Relaxed point defects in Zr4AlRuFe6 (P-3m1)

Each is one defect in a periodic cell, named by the atoms that it adds and removes. Nearby atoms may have rearranged, and its site needn't be the most stable one. Unless it was free, the lattice is the bulk crystal's, which may come from another functional.

One Zr vacancy (Al8Fe48Ru8Zr31, net moment 0.5 μB), relaxed in r2SCAN:
95
Lattice="5.0324 -8.7163 0 -10.0647 0 0 0 0 -16.7916" pbc="T T T"
Al -5.032 -8.703 -16.784
Al -7.537 -4.365 -16.784
Al -2.527 -4.365 -16.784
Al -5.032 0 -16.778
Zr 0 -5.816 -16.25
Zr -7.544 -1.45 -16.25
Zr -2.521 -1.45 -16.25
Zr -5.032 -5.811 -15.969
Fe -3.746 -8.009 -14.707
Fe -1.288 -7.973 -14.694
Fe 1.288 -7.973 -14.694
Fe 3.746 -8.009 -14.707
Fe -2.485 -5.826 -14.707
Fe 2.485 -5.826 -14.707
Fe -6.293 -3.597 -14.707
Fe -3.772 -3.597 -14.707
Fe -1.229 -3.615 -14.725
Fe 1.229 -3.615 -14.725
Fe -5.032 -1.487 -14.694
Fe 0 -1.486 -14.725
Zr 0 -5.832 -13.094
Zr -7.531 -1.442 -13.094
Zr -2.534 -1.442 -13.094
Ru -2.492 -4.344 -12.602
Ru 2.492 -4.344 -12.602
Ru -5.032 0 -12.593
Ru 0 -0.028 -12.602
Zr -2.723 -7.144 -12.168
Zr 2.723 -7.144 -12.168
Zr -5.032 -3.144 -12.168
Zr 0 -2.905 -12.081
Fe -5.032 -7.233 -10.459
Fe 0 -7.237 -10.518
Fe -6.264 -5.1 -10.459
Fe -3.801 -5.1 -10.459
Fe -1.239 -5.101 -10.479
Fe 1.239 -5.101 -10.479
Fe -7.544 -2.88 -10.479
Fe -2.521 -2.88 -10.479
Fe -8.783 -0.735 -10.479
Fe -6.314 -0.74 -10.518
Fe -3.751 -0.74 -10.518
Fe -1.282 -0.735 -10.479
Zr -2.519 -7.262 -8.981
Zr 2.519 -7.262 -8.981
Zr -5.032 -2.909 -8.981
Zr 0 -2.905 -8.946
Al -2.514 -4.357 -8.394
Al 2.514 -4.357 -8.394
Al -5.032 0 -8.42
Al 0 -0.002 -8.394
Zr -5.032 -5.811 -7.835
Zr 0 -5.812 -7.849
Zr -7.547 -1.452 -7.849
Zr -2.517 -1.452 -7.849
Fe -3.752 -7.975 -6.313
Fe -1.28 -7.977 -6.321
Fe 1.28 -7.977 -6.321
Fe 3.752 -7.975 -6.313
Fe -2.518 -5.838 -6.313
Fe 2.518 -5.838 -6.313
Fe -6.266 -3.62 -6.313
Fe -3.799 -3.62 -6.313
Fe -1.236 -3.619 -6.31
Fe 1.236 -3.619 -6.31
Fe -5.032 -1.478 -6.321
Fe 0 -1.479 -6.31
Zr -5.032 -5.811 -4.709
Zr 0 -5.814 -4.714
Zr -7.546 -1.451 -4.714
Zr -2.519 -1.451 -4.714
Ru -2.516 -4.358 -4.192
Ru 2.516 -4.358 -4.192
Ru -5.032 0 -4.2
Ru 0 0 -4.192
Zr -2.516 -7.264 -3.675
Zr 2.516 -7.264 -3.675
Zr -5.032 -2.905 -3.675
Zr 0 -2.905 -3.674
Fe -5.032 -7.224 -2.067
Fe 0 -7.24 -2.076
Fe -6.256 -5.104 -2.067
Fe -3.809 -5.104 -2.067
Fe -1.239 -5.099 -2.077
Fe 1.239 -5.099 -2.077
Fe -7.546 -2.882 -2.077
Fe -2.519 -2.882 -2.077
Fe -8.785 -0.736 -2.077
Fe -6.311 -0.738 -2.076
Fe -3.754 -0.738 -2.076
Fe -1.28 -0.736 -2.077
Zr -2.541 -7.249 -0.539
Zr 2.541 -7.249 -0.539
Zr -5.032 -2.935 -0.539
Zr 0 -2.905 -0.537

One Fe vacancy (Al8Fe47Ru8Zr32, net moment 1.7 μB), relaxed in r2SCAN:
95
Lattice="5.0324 -8.7163 0 -10.0647 0 0 0 0 -16.7916" pbc="T T T"
Al 2.516 -4.358 -16.786
Al -5.028 -0.003 -16.769
Zr -5.014 -5.822 -16.227
Zr 0.01 -5.806 -16.248
Zr -7.548 -1.464 -16.248
Zr -2.513 -1.454 -16.233
Fe -3.741 -7.99 -14.693
Fe 1.29 -7.982 -14.679
Fe 3.744 -7.978 -14.718
Fe -2.499 -5.839 -14.693
Fe 2.515 -5.84 -14.701
Fe -6.266 -3.617 -14.701
Fe -3.8 -3.612 -14.718
Fe -1.235 -3.626 -14.7
Fe 1.235 -3.619 -14.702
Fe -5.023 -1.484 -14.679
Fe 0.007 -1.475 -14.7
Zr -5.016 -5.821 -13.108
Zr 0.004 -5.796 -13.085
Zr -7.559 -1.464 -13.085
Zr -2.523 -1.449 -13.106
Ru -0.057 -8.684 -12.657
Ru -5.026 -8.714 -12.599
Ru -2.514 -4.365 -12.599
Ru 2.517 -4.359 -12.596
Zr 2.515 -7.257 -12.076
Zr -5.039 -2.908 -12.076
Zr -0.012 -2.899 -12.067
Zr -2.516 -7.264 -12.02
Fe -5.035 -7.238 -10.48
Fe -0.002 -7.236 -10.492
Fe -6.27 -5.096 -10.483
Fe -3.797 -5.095 -10.48
Fe -1.238 -5.095 -10.474
Fe 1.231 -5.095 -10.478
Fe -7.553 -2.877 -10.478
Fe -2.529 -2.873 -10.488
Fe -8.787 -0.738 -10.474
Fe -6.315 -0.738 -10.492
Fe -3.77 -0.729 -10.511
Fe -1.293 -0.732 -10.488
Zr 2.513 -7.262 -8.954
Zr -5.035 -2.903 -8.954
Zr -2.517 -7.263 -8.927
Zr -0.003 -2.904 -8.946
Al -2.519 -4.354 -8.399
Al 2.515 -4.358 -8.397
Al -5.034 0.001 -8.409
Al -0.005 0.001 -8.399
Zr -2.523 -1.449 -7.855
Zr -5.036 -5.809 -7.845
Zr -0.001 -5.809 -7.847
Zr -7.551 -1.453 -7.847
Fe -3.754 -7.977 -6.315
Fe -1.278 -7.979 -6.318
Fe 1.279 -7.978 -6.319
Fe 3.75 -7.977 -6.314
Fe -2.517 -5.834 -6.315
Fe 2.514 -5.837 -6.313
Fe -6.268 -3.617 -6.313
Fe -3.798 -3.617 -6.314
Fe -1.237 -3.617 -6.315
Fe 1.234 -3.618 -6.312
Fe -5.032 -1.477 -6.319
Fe -0.002 -1.478 -6.315
Zr -5.037 -5.808 -4.714
Zr 0.003 -5.813 -4.717
Zr -7.545 -1.454 -4.717
Zr -2.517 -1.452 -4.723
Ru -2.517 -4.355 -4.2
Ru 2.517 -4.359 -4.196
Ru -5.032 0 -4.196
Ru -0.003 -0.001 -4.2
Zr -2.517 -7.263 -3.708
Zr 2.511 -7.265 -3.681
Zr -5.034 -2.9 -3.681
Zr 0.003 -2.907 -3.68
Fe -5.033 -7.239 -2.086
Fe -0.006 -7.243 -2.067
Fe -6.266 -5.099 -2.079
Fe -3.796 -5.096 -2.086
Fe -1.234 -5.091 -2.091
Fe 1.236 -5.097 -2.077
Fe -7.549 -2.88 -2.077
Fe -2.515 -2.879 -2.082
Fe -8.788 -0.744 -2.091
Fe -6.311 -0.731 -2.067
Fe -3.751 -0.74 -2.085
Fe -1.28 -0.741 -2.082
Zr 2.515 -7.267 -0.555
Zr -2.543 -7.248 -0.639
Zr -5.03 -2.902 -0.555
Zr 0.003 -2.907 -0.546
Al -2.509 -4.364 0.001
Al -10.056 -0.003 0.001

One Ru vacancy (Al8Fe48Ru7Zr32, net moment 2.4 μB), relaxed in r2SCAN:
95
Lattice="5.0324 -8.7163 0 -10.0647 0 0 0 0 -16.7916" pbc="T T T"
Al -7.546 -4.356 -16.785
Al -2.519 -4.356 -16.785
Al -5.032 -0.003 -16.785
Al 0 0 -16.731
Zr -5.032 -5.816 -16.22
Zr 0 -5.811 -16.242
Zr -7.553 -1.45 -16.22
Zr -2.511 -1.45 -16.22
Fe -1.289 -7.979 -14.709
Fe 1.289 -7.979 -14.709
Fe -2.522 -5.843 -14.709
Fe 2.522 -5.843 -14.709
Fe -6.273 -3.622 -14.692
Fe -3.792 -3.622 -14.692
Fe -1.233 -3.61 -14.709
Fe 1.233 -3.61 -14.709
Fe -5.032 -1.473 -14.692
Fe -3.757 -7.98 -14.628
Fe 3.757 -7.98 -14.628
Fe 0 -1.472 -14.628
Zr -5.032 -5.778 -13.101
Zr 0 -5.811 -13.135
Zr -7.52 -1.469 -13.101
Zr -2.545 -1.469 -13.101
Ru -2.516 -4.358 -12.594
Ru 2.516 -4.358 -12.594
Ru -5.032 0 -12.594
Zr -2.488 -7.247 -12.086
Zr 2.488 -7.247 -12.086
Zr -5.032 -2.905 -12.052
Zr 0 -2.939 -12.086
Fe -5.032 -7.244 -10.56
Fe -8.79 -0.736 -10.56
Fe -1.275 -0.736 -10.56
Fe 0 -7.243 -10.495
Fe -6.265 -5.106 -10.479
Fe -3.799 -5.106 -10.479
Fe -1.24 -5.095 -10.495
Fe 1.24 -5.095 -10.495
Fe -7.555 -2.873 -10.479
Fe -2.51 -2.873 -10.479
Fe -6.322 -0.737 -10.479
Fe -3.743 -0.737 -10.479
Zr -2.521 -7.266 -8.967
Zr 2.521 -7.266 -8.967
Zr 0 -2.9 -8.967
Zr -5.032 -2.905 -8.945
Al 0 0 -8.457
Al 0 -8.713 -8.402
Al -2.513 -4.36 -8.402
Al 2.513 -4.36 -8.402
Zr -5.032 -5.812 -7.854
Zr 0 -5.811 -7.852
Zr -7.549 -1.452 -7.854
Zr -2.515 -1.452 -7.854
Fe -3.76 -7.982 -6.34
Fe -1.282 -7.977 -6.316
Fe 1.282 -7.977 -6.316
Fe 3.76 -7.982 -6.34
Fe -2.517 -5.839 -6.316
Fe 2.517 -5.839 -6.316
Fe -6.268 -3.619 -6.316
Fe -3.797 -3.619 -6.316
Fe -1.234 -3.617 -6.316
Fe 1.234 -3.617 -6.316
Fe -5.032 -1.479 -6.316
Fe 0 -1.47 -6.34
Zr -5.032 -5.82 -4.72
Zr 0 -5.811 -4.71
Zr -7.557 -1.448 -4.72
Zr -2.508 -1.448 -4.72
Ru -2.516 -4.358 -4.198
Ru 2.516 -4.358 -4.198
Ru -5.032 0 -4.198
Ru 0 0 -4.198
Zr -2.525 -7.268 -3.676
Zr 2.525 -7.268 -3.676
Zr -5.032 -2.905 -3.685
Zr 0 -2.896 -3.676
Fe -5.032 -7.247 -2.056
Fe 0 -7.238 -2.079
Fe -6.267 -5.099 -2.08
Fe -3.798 -5.099 -2.08
Fe -1.236 -5.098 -2.079
Fe 1.236 -5.098 -2.079
Fe -7.549 -2.878 -2.08
Fe -2.516 -2.878 -2.08
Fe -8.792 -0.735 -2.056
Fe -6.315 -0.74 -2.08
Fe -3.75 -0.74 -2.08
Fe -1.273 -0.735 -2.056
Zr -2.517 -7.264 -0.542
Zr 2.517 -7.264 -0.542
Zr -5.032 -2.905 -0.544
Zr 0 -2.904 -0.542

One Al vacancy (Al7Fe48Ru8Zr32), relaxed in r2SCAN:
95
Lattice="5.0324 -8.7163 0 -10.0647 0 0 0 0 -16.7916" pbc="T T T"
Zr 0 -5.811 -16.263
Zr -5.032 -5.828 -16.246
Zr -7.564 -1.444 -16.246
Zr -2.501 -1.444 -16.246
Fe -3.774 -7.99 -14.745
Fe -1.288 -7.974 -14.716
Fe 1.288 -7.974 -14.716
Fe 3.774 -7.99 -14.745
Fe -2.517 -5.844 -14.716
Fe 2.517 -5.844 -14.716
Fe -6.272 -3.621 -14.713
Fe -3.793 -3.621 -14.713
Fe -1.23 -3.614 -14.716
Fe 1.23 -3.614 -14.716
Fe -5.032 -1.475 -14.713
Fe 0 -1.453 -14.745
Zr -5.032 -5.808 -13.116
Zr 0 -5.811 -13.125
Zr -7.546 -1.454 -13.116
Zr -2.519 -1.454 -13.116
Ru -7.547 -4.357 -12.598
Ru -2.518 -4.357 -12.598
Ru -5.032 -0.002 -12.598
Ru 0 0 -12.622
Zr -2.516 -7.263 -12.081
Zr 2.516 -7.263 -12.081
Zr -5.032 -2.905 -12.075
Zr 0 -2.906 -12.081
Fe -5.032 -7.241 -10.489
Fe 0 -7.239 -10.486
Fe -6.268 -5.099 -10.481
Fe -3.797 -5.099 -10.481
Fe -1.236 -5.097 -10.486
Fe 1.236 -5.097 -10.486
Fe -7.55 -2.879 -10.481
Fe -2.515 -2.879 -10.481
Fe -8.787 -0.737 -10.489
Fe -6.314 -0.738 -10.481
Fe -3.751 -0.738 -10.481
Fe -1.277 -0.737 -10.489
Zr -2.516 -7.264 -8.947
Zr 2.516 -7.264 -8.947
Zr -5.032 -2.905 -8.946
Zr 0 -2.905 -8.947
Al -2.516 -4.358 -8.396
Al 2.516 -4.358 -8.396
Al -5.032 0 -8.396
Al 0 0 -8.396
Zr -5.032 -5.811 -7.844
Zr 0 -5.811 -7.845
Zr -7.549 -1.453 -7.844
Zr -2.516 -1.453 -7.844
Fe -3.755 -7.979 -6.302
Fe -1.282 -7.978 -6.31
Fe 1.282 -7.978 -6.31
Fe 3.755 -7.979 -6.302
Fe -2.518 -5.837 -6.31
Fe 2.518 -5.837 -6.31
Fe -6.269 -3.619 -6.306
Fe -3.796 -3.619 -6.306
Fe -1.236 -3.617 -6.31
Fe 1.236 -3.617 -6.31
Fe -5.032 -1.478 -6.306
Fe 0 -1.475 -6.302
Zr -5.032 -5.811 -4.711
Zr 0 -5.811 -4.716
Zr -7.548 -1.453 -4.711
Zr -2.516 -1.453 -4.711
Ru 0 -8.714 -4.193
Ru -2.514 -4.359 -4.193
Ru 2.514 -4.359 -4.193
Ru 0 0 -4.17
Zr -2.514 -7.262 -3.676
Zr 2.514 -7.262 -3.676
Zr -5.032 -2.905 -3.666
Zr 0 -2.908 -3.676
Fe 0 -7.242 -2.078
Fe -6.262 -5.102 -2.076
Fe -3.803 -5.102 -2.076
Fe -1.239 -5.095 -2.078
Fe 1.239 -5.095 -2.078
Fe -7.55 -2.872 -2.076
Fe -2.515 -2.872 -2.076
Fe -6.32 -0.742 -2.076
Fe -3.745 -0.742 -2.076
Fe -5.032 -7.264 -2.047
Fe -8.807 -0.726 -2.047
Fe -1.258 -0.726 -2.047
Zr -2.531 -7.272 -0.545
Zr 2.531 -7.272 -0.545
Zr -5.032 -2.905 -0.528
Zr 0 -2.888 -0.545
Al -2.516 -4.358 0
Al 2.516 -4.358 0
Al -5.032 0 0
